Relaxed crystal structures

FeP4 (C2/c), relaxed in r2SCAN:
{"group": "C2/c", "cell": {"a": 5.044, "b": 10.38, "c": 11.067, "beta": 91.23}, "sites": [["Fe", "4c", 0.25, 0.25, 0], ["Fe", "4e", 0, 0.576, 0.25], ["P", "8f", 0.0395, 0.407, 0.5498], ["P", "8f", 0.0605, 0.1032, 0.5241], ["P", "8f", 0.2009, 0.0721, 0.7161], ["P", "8f", 0.201, 0.2326, 0.2075]]}

PtSi2P2 (C2/c), relaxed in r2SCAN:
{"group": "C2/c", "cell": {"a": 5.375, "b": 10.882, "c": 11.702, "beta": 90.87}, "sites": [["Pt", "4c", 0.25, 0.25, 0], ["Pt", "4e", 0, 0.5686, 0.25], ["Si", "8f", 0.0484, 0.409, 0.5474], ["P", "8f", 0.0634, 0.1003, 0.525], ["P", "8f", 0.1844, 0.0838, 0.7111], ["Si", "8f", 0.2014, 0.2272, 0.2106]]}

BaAgP3 (R-3m), relaxed in LDA:
{"group": "R-3m", "cell": {"a": 7.537, "c": 14.733}, "sites": [["Ba", "6c", 0, 0, 0.1848], ["Ag", "6c", 0, 0, 0.4099], ["P", "18h", 0.1581, -0.1581, 0.0239]]}

BaAgP3 (P212121), relaxed in r2SCAN:
{"group": "P2_12_12_1", "cell": {"a": 6.192, "b": 7.568, "c": 10.007}, "sites": [["Ba", "4a", 0.1641, 0.238, 0.3039], ["Ag", "4a", 0.0207, 0.9176, 0.5232], ["P", "4a", 0.1107, 0.1332, 0.8815], ["P", "4a", 0.1592, 0.1748, 0.6602], ["P", "4a", 0.1763, 0.4537, 0.5982]]}

SrCuP3 (P212121), relaxed in r2SCAN:
{"group": "P2_12_12_1", "cell": {"a": 5.792, "b": 7.027, "c": 9.698}, "sites": [["Sr", "4a", 0.1778, 0.238, 0.299], ["Cu", "4a", 0.0356, 0.9242, 0.5227], ["P", "4a", 0.1123, 0.1441, 0.8968], ["P", "4a", 0.1766, 0.1589, 0.6652], ["P", "4a", 0.2004, 0.4524, 0.5855]]}

KCdP3 (P212121), relaxed in r2SCAN:
{"group": "P2_12_12_1", "cell": {"a": 6.226, "b": 7.523, "c": 10.26}, "sites": [["K", "4a", 0.1743, 0.248, 0.3222], ["Cd", "4a", 0.0164, 0.9288, 0.5262], ["P", "4a", 0.1057, 0.1277, 0.879], ["P", "4a", 0.1811, 0.1807, 0.6686], ["P", "4a", 0.1899, 0.4601, 0.6206]]}

CaCuP3 (P212121), relaxed in r2SCAN:
{"group": "P2_12_12_1", "cell": {"a": 5.625, "b": 6.831, "c": 9.776}, "sites": [["Ca", "4a", 0.2044, 0.2524, 0.3225], ["Cu", "4a", 0.0486, 0.9285, 0.5269], ["P", "4a", 0.1066, 0.1415, 0.8964], ["P", "4a", 0.2021, 0.1543, 0.6724], ["P", "4a", 0.2263, 0.4601, 0.6017]]}

BaCdSnP2 (R-3m), relaxed in r2SCANh:
{"group": "R-3m", "cell": {"a": 4.305, "c": 50.032}, "sites": [["Ba", "6c", 0, 0, 0.0771], ["Cd", "6c", 0, 0, 0.3532], ["Sn", "6c", 0, 0, 0.1898], ["P", "6c", 0, 0, 0.2975], ["P", "6c", 0, 0, 0.452]]}

BaCdPbP2 (R-3m), relaxed in r2SCAN:
{"group": "R-3m", "cell": {"a": 4.356, "c": 51.598}, "sites": [["Ba", "6c", 0, 0, 0.0744], ["Cd", "6c", 0, 0, 0.3526], ["Pb", "6c", 0, 0, 0.1937], ["P", "6c", 0, 0, 0.2988], ["P", "6c", 0, 0, 0.4471]]}

BaHgSnP2 (Cc), relaxed in r2SCANh:
{"group": "Cc", "cell": {"a": 9.829, "b": 7.924, "c": 6.994, "beta": 90.6}, "sites": [["Ba", "4a", 0, 0.1781, 0], ["Hg", "4a", 0.1419, 0.3782, 0.4577], ["Sn", "4a", 0.3584, 0.1273, 0.9773], ["P", "4a", 0.2293, 0.105, 0.6574], ["P", "4a", 0.284, 0.3931, 0.1474]]}

CaCdSnP2 (R-3m), relaxed in r2SCAN:
{"group": "R-3m", "cell": {"a": 4.175, "c": 46.878}, "sites": [["Ca", "6c", 0, 0, 0.0764], ["Cd", "6c", 0, 0, 0.354], ["Sn", "6c", 0, 0, 0.1915], ["P", "6c", 0, 0, 0.2935], ["P", "6c", 0, 0, 0.4474]]}

BaCaCd2Sn2P4 (R3m), relaxed in r2SCANh:
{"group": "R3m", "cell": {"a": 4.236, "c": 48.487}, "sites": [["Ba", "3a", 0, 0, 0.0809], ["Ca", "3a", 0, 0, 0.9274], ["Cd", "3a", 0, 0, 0.3541], ["Cd", "3a", 0, 0, 0.647], ["Sn", "3a", 0, 0, 0.817], ["Sn", "3a", 0, 0, 0.1983], ["P", "3a", 0, 0, 0.7048], ["P", "3a", 0, 0, 0.2961], ["P", "3a", 0, 0, 0.4577], ["P", "3a", 0, 0, 0.5581]]}

BaCaCd2Sn2P4 (R3m), relaxed in r2SCAN:
{"group": "R3m", "cell": {"a": 4.243, "c": 48.463}, "sites": [["Ba", "3a", 0, 0, 0.0809], ["Ca", "3a", 0, 0, 0.9273], ["Cd", "3a", 0, 0, 0.3541], ["Cd", "3a", 0, 0, 0.6469], ["Sn", "3a", 0, 0, 0.817], ["Sn", "3a", 0, 0, 0.1981], ["P", "3a", 0, 0, 0.7047], ["P", "3a", 0, 0, 0.2959], ["P", "3a", 0, 0, 0.4577], ["P", "3a", 0, 0, 0.5581]]}

CdSnP8 (P-1), relaxed in r2SCANh:
{"group": "P-1", "cell": {"a": 5.587, "b": 5.159, "c": 7.708, "alpha": 91.21, "beta": 82.62, "gamma": 93.88}, "sites": [["Cd", "1a", 0, 0, 0], ["Sn", "1g", 0, 0.5, 0.5], ["P", "2i", 0.2878, 0.2029, 0.2396], ["P", "2i", 0.2668, 0.2727, 0.7497], ["P", "2i", 0.605, 0.4044, 0.0941], ["P", "2i", 0.5871, 0.1021, 0.6101]]}

CdPbP8 (P4/nmm), relaxed in r2SCAN:
{"group": "P4/nmm", "origin": 2, "cell": {"a": 9.624, "c": 5.083}, "sites": [["Cd", "2a", 0.75, 0.25, 0], ["Pb", "2c", 0.25, 0.25, 0.4212], ["P", "8i", 0.25, 0.5084, 0.7692], ["P", "8j", 0.0819, 0.0819, 0.0135]]}

ZnPbP8 (P4/nmm), relaxed in r2SCAN:
{"group": "P4/nmm", "origin": 2, "cell": {"a": 9.392, "c": 5.095}, "sites": [["Zn", "2a", 0.75, 0.25, 0], ["Pb", "2c", 0.25, 0.25, 0.4098], ["P", "8i", 0.25, 0.522, 0.7649], ["P", "8j", 0.0824, 0.0824, 0.0013]]}

ZnPbP8 (P21/m), relaxed in r2SCAN:
{"group": "P2_1/m", "cell": {"a": 4.928, "b": 9.382, "c": 9.363, "beta": 98.98}, "sites": [["Zn", "2e", 0.2075, 0.25, 0.1638], ["Pb", "2e", 0.5465, 0.25, 0.6814], ["P", "2e", 0.1456, 0.25, 0.4098], ["P", "2e", 0.7843, 0.25, 0.0005], ["P", "4f", 0.1458, 0.5745, 0.5674], ["P", "4f", 0.1599, 0.0527, 0.7668], ["P", "4f", 0.4503, 0.5799, 0.9093]]}

ZnPbP8 (Cmcm), relaxed in r2SCAN:
{"group": "Cmcm", "cell": {"a": 9.533, "b": 11.84, "c": 9.475}, "sites": [["Zn", "4c", 0, 0.2328, 0.25], ["Pb", "4c", 0, 0.5278, 0.25], ["P", "8f", 0, 0.6806, 0.5083], ["P", "8g", 0.2553, 0.6695, 0.25], ["P", "16h", 0.1751, 0.7808, 0.0797]]}
